Relaxed structures from a DFT study of F on O's site in amorphous In-Zn oxide (In:Zn = 5:1)

They can include metastable forms and reference structures, such as a clean host or a free molecule. Learned potentials proposed many of the starting structures, and made any amorphous part.

A periodic cell (FIn60O101Zn12, charge +1), relaxed in r2SCAN:
174
Lattice="13.2983 0 0 0 13.2983 0 0 0 13.2983" pbc="T T T"
O 5.926 11.23 0.07
Zn 6.294 13.157 0.225
In 12.513 5.336 0.268
In 0.733 11.733 0.313
In 6.783 5.449 0.447
In 4.168 7.486 0.43
In 7.929 10.459 0.406
O 0.508 3.705 0.522
O 11.032 6.922 0.516
O 0.749 0.636 0.559
O 8.66 8.442 0.65
In 10.942 9.071 0.683
O 3.249 2.676 0.809
O 2.939 12.194 0.795
O 0.606 6.8 0.941
O 12.962 9.886 0.949
In 10.119 13.101 0.889
O 2.903 8.968 1.11
O 10.077 10.954 1.238
O 3.335 5.536 1.403
O 11.473 1.404 1.726
Zn 10.452 3.372 1.658
O 5.863 7.149 1.669
O 6.068 0.966 1.803
In 5.067 2.724 1.942
O 8.559 5.854 1.923
In 1.86 3.784 2.108
O 6.063 4.534 2.255
O 11.671 4.732 2.322
Zn 10.451 6.279 2.414
O 8.917 2.709 2.542
In 7.676 7.868 2.528
O 0.807 11.836 2.498
In 0.099 0.582 2.645
O 7.652 10.048 2.643
In 1.293 7.212 2.783
Zn 2.812 11.907 2.769
O 9.234 13.058 2.819
Zn 4.713 5.954 2.883
F 10.26 8.436 2.856
Zn 13.041 10.281 2.944
In 7.501 1.061 3.239
O 0.855 2.359 3.302
In 9.552 10.922 3.299
O 3.598 3.187 3.438
In 7.828 4.433 3.384
O 1.081 5.238 3.556
In 10.477 1.399 3.721
O 0.071 8.547 3.727
O 3.076 7.369 3.769
O 4.149 10.96 3.838
O 3.002 0.135 3.905
O 11.944 13.221 3.936
O 11.438 10.436 4.164
O 6.52 2.76 4.301
In 12.39 4.614 4.334
O 7.611 6.71 4.322
In 6.481 10.625 4.421
O 6.619 12.783 4.402
O 11.004 6.304 4.466
O 5.735 8.72 4.556
In 3.695 9.121 4.711
In 2.259 1.841 4.792
O 11.392 2.871 4.846
O 4.719 5.549 4.819
In 11.615 8.344 4.873
O 8.759 1.366 4.964
In 2.546 5.522 5.064
In 4.606 12.84 5.102
In 4.766 3.461 5.231
O 8.65 4.355 5.247
O 8.54 10.941 5.158
Zn 6.016 7.008 5.417
In 11.962 12.011 5.574
In 9.152 6.258 5.728
O 4.226 1.433 5.961
O 2.651 3.641 5.991
O 9.82 8.262 6.036
In 8.306 12.947 5.956
O 0.703 1.307 6.129
In 7.687 2.782 6.226
O 13.273 4.766 6.244
O 5.465 11.42 6.427
O 10.62 0.149 6.506
O 0.398 11.456 6.527
O 2.068 6.716 6.58
O 3.333 9.276 6.717
In 11.086 2.193 6.758
O 12.505 8.161 6.824
Zn 9.191 10.042 6.839
O 5.806 3.642 7.128
O 11.046 10.786 7.13
O 7.008 0.945 7.27
In 0.938 3.137 7.312
O 5.661 7.111 7.318
O 9.295 2.896 7.505
In 0.208 6.419 7.521
In 1.067 13.186 7.639
O 8.564 11.845 7.709
In 5.003 1.675 7.869
O 8.93 6.188 7.883
In 3.455 7.475 7.862
In 12.87 9.994 7.869
In 10.442 7.669 8.034
In 4.072 10.721 8.044
O 12.309 2.727 8.258
In 6.68 12.205 8.358
In 10.514 12.437 8.407
O 2.077 1.663 8.462
In 5.835 5.282 8.514
Zn 6.875 8.387 8.479
O 8.715 9.032 8.517
O 2.413 11.887 8.584
O 4.768 12.971 8.554
O 11.842 6.15 8.855
O 12.622 12.886 8.869
O 6.015 10.201 8.961
O 1.375 7.188 9.122
O 0.96 4.253 9.192
O 3.989 5.932 9.338
In 8.904 2.626 9.444
O 11.45 8.977 9.35
O 3.71 8.879 9.463
O 10.022 0.859 9.679
O 7.179 4.071 9.721
O 0.575 10.282 9.658
In 12.141 4.144 9.814
O 6.67 6.925 9.834
O 4.909 2.168 9.886
In 8.53 5.785 10.019
In 1.711 2.406 10.331
O 10.064 4.167 10.305
In 1.838 8.781 10.398
In 9.538 9.599 10.429
O 10.177 11.656 10.358
In 1.778 5.67 10.539
O 6.852 12.66 10.471
In 4.605 0.148 10.582
In 1.809 11.855 10.564
In 12.002 0.338 10.685
In 11.867 7.3 10.739
In 4.777 7.367 10.766
O 9.739 7.277 10.87
O 12.986 2.216 11.072
Zn 12.432 10.302 11.104
In 6.045 10.588 11.084
O 4.066 11.485 11.109
O 2.444 0.558 11.222
In 8.821 13.139 11.208
In 6.256 2.724 11.342
O 2.621 3.956 11.382
O 12.884 5.517 11.41
O 8.244 2.087 11.457
O 0.076 8.432 11.544
O 7.927 10.042 11.639
O 13.215 12.092 11.671
O 2.664 7.236 11.79
O 10.954 9.46 11.984
Zn 9.414 3.659 12.14
O 4.993 8.924 12.2
O 1.903 10.352 12.224
O 8.3 5.311 12.311
O 10.917 0.605 12.455
O 5.033 0.928 12.473
O 5.118 6.074 12.453
Zn 9.29 6.95 12.819
In 3.805 4.436 12.928
O 5.772 3.591 13.128
O 11.021 3.67 13.142
In 3.884 10.561 13.126
In 12.553 2.113 13.181
O 8.266 12.704 13.214
In 2.942 0.828 13.261
In 1.117 8.543 13.296

A periodic cell (FIn60O101Zn12, charge +1), relaxed in HSE06:
174
Lattice="13.2983 0 0 0 13.2983 0 0 0 13.2983" pbc="T T T"
O 5.933 11.209 0.074
Zn 6.292 13.143 0.223
In 12.519 5.339 0.273
In 0.747 11.729 0.311
In 6.776 5.433 0.432
In 4.186 7.48 0.425
In 7.93 10.446 0.395
O 11.044 6.93 0.507
O 0.744 0.625 0.557
O 0.491 3.703 0.551
O 8.66 8.441 0.653
In 10.946 9.077 0.67
O 3.247 2.662 0.792
O 2.94 12.184 0.793
O 12.967 9.884 0.936
In 10.108 13.092 0.886
O 0.613 6.808 0.951
O 2.929 8.961 1.068
O 10.065 10.947 1.243
O 3.35 5.511 1.39
O 11.473 1.396 1.737
Zn 10.493 3.367 1.685
O 5.872 7.114 1.659
O 6.109 0.985 1.793
In 5.061 2.703 1.908
O 8.56 5.848 1.941
In 1.866 3.758 2.114
O 6.101 4.482 2.223
O 11.678 4.758 2.346
Zn 10.454 6.294 2.412
In 7.677 7.854 2.512
O 0.798 11.837 2.488
In 0.086 0.571 2.634
O 8.943 2.705 2.566
O 7.651 10.03 2.642
Zn 4.727 5.875 2.847
In 1.244 7.194 2.812
F 10.289 8.425 2.839
Zn 2.812 11.921 2.778
O 9.236 13.056 2.811
Zn 13.017 10.286 2.935
In 7.507 1.065 3.248
O 0.9 2.31 3.285
In 9.533 10.926 3.298
O 3.627 3.165 3.417
In 7.847 4.411 3.375
O 1.084 5.217 3.563
In 10.481 1.387 3.73
O 0.03 8.546 3.716
O 3.006 7.397 3.803
O 4.144 10.954 3.848
O 3.01 0.119 3.952
O 11.956 13.237 3.958
O 11.415 10.453 4.171
O 6.533 2.758 4.316
O 7.625 6.76 4.328
In 12.373 4.634 4.362
In 6.463 10.623 4.396
O 6.605 12.776 4.39
O 11.003 6.317 4.497
O 5.707 8.739 4.57
In 3.679 9.128 4.719
In 2.261 1.829 4.805
O 11.384 2.88 4.845
O 4.708 5.537 4.781
In 11.611 8.359 4.889
O 8.763 1.345 4.965
In 2.547 5.528 5.065
O 8.515 10.947 5.149
In 4.611 12.844 5.124
In 4.766 3.45 5.222
O 8.609 4.388 5.255
Zn 6.001 7.012 5.394
In 11.95 12.021 5.584
In 9.148 6.28 5.725
In 8.269 12.94 5.949
O 4.239 1.44 5.976
O 2.646 3.638 5.963
O 0.722 1.32 6.15
O 9.838 8.271 6.057
In 7.69 2.784 6.215
O 13.284 4.789 6.25
O 5.447 11.434 6.441
O 10.635 0.161 6.52
O 2.099 6.679 6.614
O 0.373 11.481 6.552
O 3.339 9.273 6.724
In 11.078 2.198 6.752
O 12.529 8.191 6.824
Zn 9.193 10.059 6.842
O 5.81 3.648 7.118
O 11.04 10.807 7.145
O 7.008 0.942 7.245
In 0.935 3.147 7.317
O 5.667 7.099 7.307
O 9.283 2.87 7.502
In 0.217 6.448 7.512
O 8.55 11.867 7.7
In 1.046 13.199 7.664
In 5.053 1.672 7.864
O 8.956 6.202 7.879
In 3.478 7.475 7.863
In 12.858 10.015 7.879
In 10.441 7.686 8.043
In 4.057 10.725 8.041
O 12.287 2.776 8.234
In 6.669 12.188 8.364
In 10.501 12.459 8.409
O 2.013 1.67 8.492
In 5.84 5.288 8.5
Zn 6.873 8.391 8.488
O 8.715 9.044 8.526
O 2.416 11.905 8.592
O 4.781 12.987 8.568
O 11.855 6.176 8.848
O 12.601 12.894 8.888
O 5.993 10.205 8.965
O 1.367 7.17 9.133
O 0.946 4.246 9.21
O 4.013 5.935 9.328
In 8.938 2.64 9.447
O 11.447 8.98 9.353
O 3.699 8.864 9.462
O 0.591 10.269 9.65
O 10.02 0.863 9.701
O 7.198 4.093 9.701
In 12.138 4.179 9.786
O 6.667 6.924 9.828
O 4.955 2.157 9.877
In 8.531 5.804 10.005
O 10.072 4.186 10.297
O 10.14 11.665 10.343
In 1.676 2.403 10.352
In 1.834 8.762 10.39
In 9.54 9.613 10.43
In 1.755 5.664 10.544
O 6.855 12.643 10.466
In 4.609 0.154 10.588
In 1.822 11.845 10.566
In 12.001 0.322 10.708
In 11.872 7.307 10.731
In 4.769 7.356 10.763
O 9.751 7.271 10.863
O 12.976 2.193 11.09
Zn 12.46 10.288 11.117
In 6.044 10.584 11.085
O 4.078 11.49 11.116
O 2.445 0.555 11.22
In 8.805 13.138 11.194
In 6.282 2.762 11.304
O 8.248 2.106 11.435
O 2.602 3.957 11.383
O 12.868 5.523 11.412
O 0.08 8.425 11.551
O 7.919 10.025 11.635
O 13.232 12.08 11.672
O 2.655 7.223 11.773
O 10.95 9.473 11.981
Zn 9.432 3.684 12.136
O 4.99 8.915 12.182
O 1.907 10.349 12.218
O 8.294 5.319 12.319
O 10.943 0.587 12.481
O 5.012 0.899 12.483
O 5.107 6.072 12.453
Zn 9.299 6.955 12.812
In 3.797 4.427 12.914
O 5.756 3.592 13.082
In 3.887 10.556 13.112
In 12.553 2.108 13.188
O 11.027 3.668 13.159
O 8.275 12.696 13.194
In 2.94 0.811 13.25
In 1.129 8.538 13.295

A periodic cell (FIn60O101Zn12, charge -1), relaxed in r2SCAN:
174
Lattice="13.2983 0 0 0 13.2983 0 0 0 13.2983" pbc="T T T"
O 5.952 11.211 0.004
In 0.862 8.764 0.184
In 0.696 11.905 0.238
Zn 6.46 13.117 0.195
In 12.468 5.388 0.338
In 4.014 7.453 0.405
In 7.716 10.061 0.42
O 0.866 0.723 0.525
O 0.45 3.73 0.54
In 6.88 5.66 0.519
O 10.983 7.144 0.636
In 11.37 9.339 0.604
O 7.901 7.892 0.692
O 3.323 2.688 0.762
O 3.027 12.221 0.796
In 10.359 12.786 0.829
O 0.685 6.773 0.882
O 2.839 9.023 1.041
O 12.066 11.47 1.029
O 9.677 10.446 1.143
O 3.273 5.451 1.374
Zn 10.083 3.825 1.607
O 11.591 1.206 1.671
O 6.108 0.924 1.78
O 5.55 7.159 1.849
In 5.146 2.718 1.888
O 8.762 5.416 1.875
In 1.878 3.766 2.046
O 6.077 4.557 2.246
O 11.62 4.871 2.324
O 8.95 2.591 2.531
Zn 10.382 6.47 2.48
O 0.951 11.774 2.509
In 0.153 0.503 2.603
O 7.385 10.073 2.649
In 1.133 7.21 2.793
In 7.261 7.954 2.783
Zn 12.847 10.494 2.837
Zn 2.894 11.883 2.772
O 9.335 12.89 2.757
Zn 4.582 5.806 2.877
In 7.598 0.946 3.158
O 0.919 2.304 3.235
F 9.626 8.347 3.156
In 9.389 10.754 3.224
O 3.652 3.155 3.41
In 7.796 4.336 3.421
In 10.546 1.398 3.545
O 1.031 5.214 3.537
O 13.095 8.615 3.46
O 2.893 7.383 3.816
O 4.195 10.917 3.884
O 3.04 0.102 3.963
O 12.053 13.283 4.019
O 11.305 10.447 4.128
O 6.538 2.711 4.301
In 12.343 4.638 4.319
O 7.528 6.522 4.31
O 6.638 12.798 4.426
O 10.986 6.337 4.51
O 5.782 8.635 4.52
In 6.396 10.643 4.499
In 3.698 9.057 4.691
In 2.254 1.838 4.77
O 11.416 2.853 4.781
O 4.619 5.531 4.827
O 8.835 1.295 4.889
In 11.557 8.384 4.886
In 2.441 5.5 5.084
In 4.77 3.445 5.222
O 8.738 4.295 5.238
O 8.479 10.863 5.157
In 4.642 12.889 5.155
Zn 5.951 6.903 5.435
In 11.927 11.978 5.554
In 9.125 6.222 5.73
In 8.38 12.901 5.923
O 4.24 1.456 6.019
O 2.636 3.617 5.981
O 0.708 1.336 6.138
O 9.79 8.221 6.081
In 7.747 2.711 6.166
O 13.294 4.789 6.232
O 5.474 11.421 6.445
O 10.617 0.109 6.519
O 0.382 11.439 6.515
O 2.083 6.706 6.618
In 11.136 2.146 6.683
O 3.43 9.22 6.71
O 12.561 8.147 6.767
Zn 9.184 10.008 6.844
O 5.885 3.642 7.086
O 11.055 10.74 7.108
O 7.066 0.913 7.257
In 0.929 3.157 7.343
O 5.747 7.125 7.315
O 9.341 2.826 7.46
In 0.243 6.412 7.581
In 1.058 13.187 7.608
O 8.591 11.809 7.698
In 5.112 1.702 7.885
O 8.919 6.132 7.903
In 3.454 7.444 7.928
In 12.9 9.949 7.852
In 10.432 7.612 8.043
In 4.093 10.688 8.062
O 12.28 2.729 8.253
In 6.723 12.204 8.372
In 10.534 12.397 8.403
O 1.984 1.679 8.521
In 5.946 5.295 8.48
Zn 6.894 8.384 8.479
O 8.73 9.012 8.532
O 2.416 11.875 8.531
O 4.814 12.993 8.561
O 12.609 12.918 8.825
O 11.861 6.19 8.887
O 6.05 10.205 8.956
O 0.93 4.354 9.214
O 1.439 7.22 9.154
O 4.13 5.928 9.286
O 11.451 8.959 9.281
In 8.916 2.628 9.397
O 3.721 8.923 9.467
O 10.013 0.821 9.638
O 7.219 4.065 9.713
O 0.526 10.271 9.701
In 12.125 4.177 9.814
O 4.96 2.19 9.891
O 6.736 6.945 9.855
In 8.551 5.797 10.108
O 10.063 4.154 10.282
In 1.745 2.498 10.377
In 9.559 9.541 10.436
O 10.321 11.566 10.361
In 1.894 8.827 10.483
In 1.841 11.911 10.519
O 6.956 12.614 10.476
In 4.663 0.161 10.589
In 12.049 0.567 10.58
In 1.539 5.795 10.76
In 4.837 7.327 10.785
In 11.904 7.441 10.785
O 9.767 7.322 10.936
Zn 12.232 10.747 10.877
O 12.997 2.362 11.109
In 6.081 10.582 11.081
O 4.076 11.497 11.071
O 2.536 0.625 11.203
In 8.933 13.197 11.278
O 8.288 2.096 11.416
In 6.306 2.732 11.371
O 2.573 4.073 11.421
O 12.738 5.508 11.461
O 13.282 12.318 11.528
O 0.37 8.023 11.617
O 7.939 9.873 11.644
O 2.869 7.166 11.748
O 11.221 9.416 11.859
Zn 9.413 3.654 12.125
O 5 8.948 12.18
O 1.841 10.446 12.199
O 8.348 5.329 12.303
O 10.918 0.61 12.358
O 5.165 0.921 12.459
O 5.216 6.112 12.53
In 3.903 4.452 12.884
Zn 9.31 7.014 12.906
O 5.855 3.627 13.139
In 3.861 10.561 13.09
O 10.967 3.713 13.198
O 8.4 12.706 13.217
In 3.032 0.831 13.252
In 12.478 2.146 13.251

A periodic cell (FIn60O101Zn12, charge -1), relaxed in HSE06:
174
Lattice="13.2983 0 0 0 13.2983 0 0 0 13.2983" pbc="T T T"
O 5.978 11.185 0.009
In 0.853 8.775 0.214
In 0.658 11.901 0.221
Zn 6.474 13.102 0.189
In 12.487 5.399 0.341
In 3.999 7.441 0.411
In 7.708 10.003 0.424
O 0.858 0.702 0.505
In 6.877 5.667 0.513
O 0.444 3.728 0.558
O 10.99 7.155 0.618
In 11.367 9.362 0.577
O 3.326 2.663 0.744
O 7.878 7.852 0.705
O 3.075 12.229 0.81
In 10.354 12.824 0.825
O 0.688 6.786 0.906
O 2.845 9.021 1.003
O 12.029 11.503 1.022
O 9.653 10.409 1.147
O 3.273 5.417 1.363
Zn 10.111 3.841 1.631
O 11.591 1.228 1.678
O 6.156 0.95 1.764
In 5.153 2.708 1.849
O 8.771 5.408 1.889
O 5.529 7.139 1.858
In 1.889 3.741 2.046
O 6.114 4.527 2.214
O 11.641 4.908 2.339
Zn 10.384 6.489 2.471
O 0.943 11.776 2.48
In 0.138 0.49 2.58
O 8.978 2.593 2.555
O 7.382 10.041 2.658
O 9.334 12.888 2.747
In 1.091 7.191 2.825
In 7.227 7.939 2.798
Zn 12.838 10.49 2.832
Zn 2.895 11.895 2.777
Zn 4.599 5.733 2.85
In 7.611 0.952 3.162
O 0.974 2.249 3.206
F 9.632 8.332 3.171
In 9.384 10.755 3.215
O 3.689 3.136 3.385
In 7.812 4.329 3.421
O 1.038 5.193 3.547
O 13.067 8.604 3.468
In 10.554 1.397 3.558
O 2.819 7.413 3.871
O 4.192 10.898 3.888
O 3.045 0.073 4.02
O 12.058 13.291 4.019
O 11.295 10.457 4.135
O 6.554 2.723 4.313
In 12.332 4.656 4.34
O 7.527 6.532 4.324
O 6.63 12.792 4.41
O 10.989 6.342 4.541
O 5.763 8.636 4.531
In 6.382 10.639 4.484
In 3.689 9.061 4.707
In 2.257 1.818 4.774
O 11.423 2.86 4.787
O 4.602 5.513 4.801
O 8.838 1.279 4.889
In 11.559 8.39 4.903
In 2.439 5.5 5.091
O 8.464 10.866 5.144
In 4.768 3.432 5.214
O 8.721 4.312 5.249
In 4.658 12.892 5.177
Zn 5.927 6.891 5.433
In 11.921 11.993 5.554
In 9.128 6.231 5.732
O 2.629 3.602 5.946
In 8.355 12.895 5.911
O 4.263 1.458 6.029
O 0.731 1.34 6.149
O 9.817 8.216 6.112
In 7.746 2.712 6.158
O 0.013 4.814 6.23
O 5.465 11.417 6.444
O 10.627 0.122 6.52
O 0.362 11.466 6.529
In 11.116 2.156 6.683
O 2.122 6.641 6.673
O 12.618 8.181 6.745
O 3.436 9.214 6.725
Zn 9.195 10.019 6.841
O 5.882 3.645 7.084
O 11.055 10.763 7.113
O 7.067 0.902 7.224
In 0.924 3.162 7.335
O 5.742 7.101 7.321
O 9.319 2.803 7.463
In 0.246 6.441 7.57
In 1.043 13.197 7.625
O 8.586 11.826 7.683
In 12.892 9.963 7.842
In 5.159 1.692 7.875
O 8.922 6.141 7.904
In 3.467 7.448 7.946
In 10.406 7.613 8.075
In 4.081 10.687 8.067
O 12.261 2.788 8.219
In 6.726 12.18 8.379
In 10.526 12.419 8.396
O 1.931 1.683 8.538
In 5.936 5.288 8.49
Zn 6.886 8.377 8.495
O 8.721 9.024 8.539
O 2.428 11.901 8.546
O 4.84 12.994 8.563
O 12.59 12.946 8.827
O 11.871 6.21 8.876
O 6.028 10.203 8.966
O 0.928 4.336 9.22
O 1.418 7.209 9.172
O 4.137 5.937 9.302
O 11.449 8.959 9.273
In 8.938 2.652 9.404
O 3.692 8.921 9.476
O 10.014 0.833 9.645
O 7.23 4.08 9.706
O 0.537 10.268 9.676
In 12.132 4.206 9.798
O 5.008 2.168 9.875
O 6.721 6.941 9.866
In 8.537 5.806 10.113
O 10.077 4.174 10.278
O 10.301 11.574 10.339
In 1.717 2.486 10.385
In 9.551 9.552 10.436
In 1.873 8.811 10.489
In 1.843 11.902 10.524
O 6.98 12.589 10.467
In 4.658 0.16 10.58
In 12.049 0.563 10.59
In 1.566 5.765 10.729
In 4.825 7.325 10.801
In 11.915 7.451 10.779
O 9.778 7.315 10.917
Zn 12.234 10.732 10.851
O 12.989 2.359 11.108
In 6.086 10.583 11.092
O 4.097 11.504 11.081
O 2.542 0.62 11.201
In 8.937 13.203 11.258
O 8.295 2.113 11.399
In 6.317 2.711 11.367
O 2.582 4.051 11.409
O 12.767 5.533 11.455
O 13.277 12.308 11.506
O 0.335 8.105 11.639
O 2.848 7.147 11.742
O 7.93 9.845 11.65
O 11.189 9.431 11.845
Zn 9.43 3.674 12.121
O 4.987 8.948 12.173
O 1.841 10.487 12.207
O 8.34 5.335 12.306
O 10.944 0.634 12.364
O 5.178 0.904 12.441
O 5.197 6.115 12.547
In 3.895 4.442 12.873
Zn 9.319 7.006 12.903
O 5.833 3.627 13.101
In 3.861 10.566 13.083
In 3.03 0.81 13.243
In 12.474 2.155 13.249
O 10.976 3.729 13.21
O 8.431 12.754 13.194
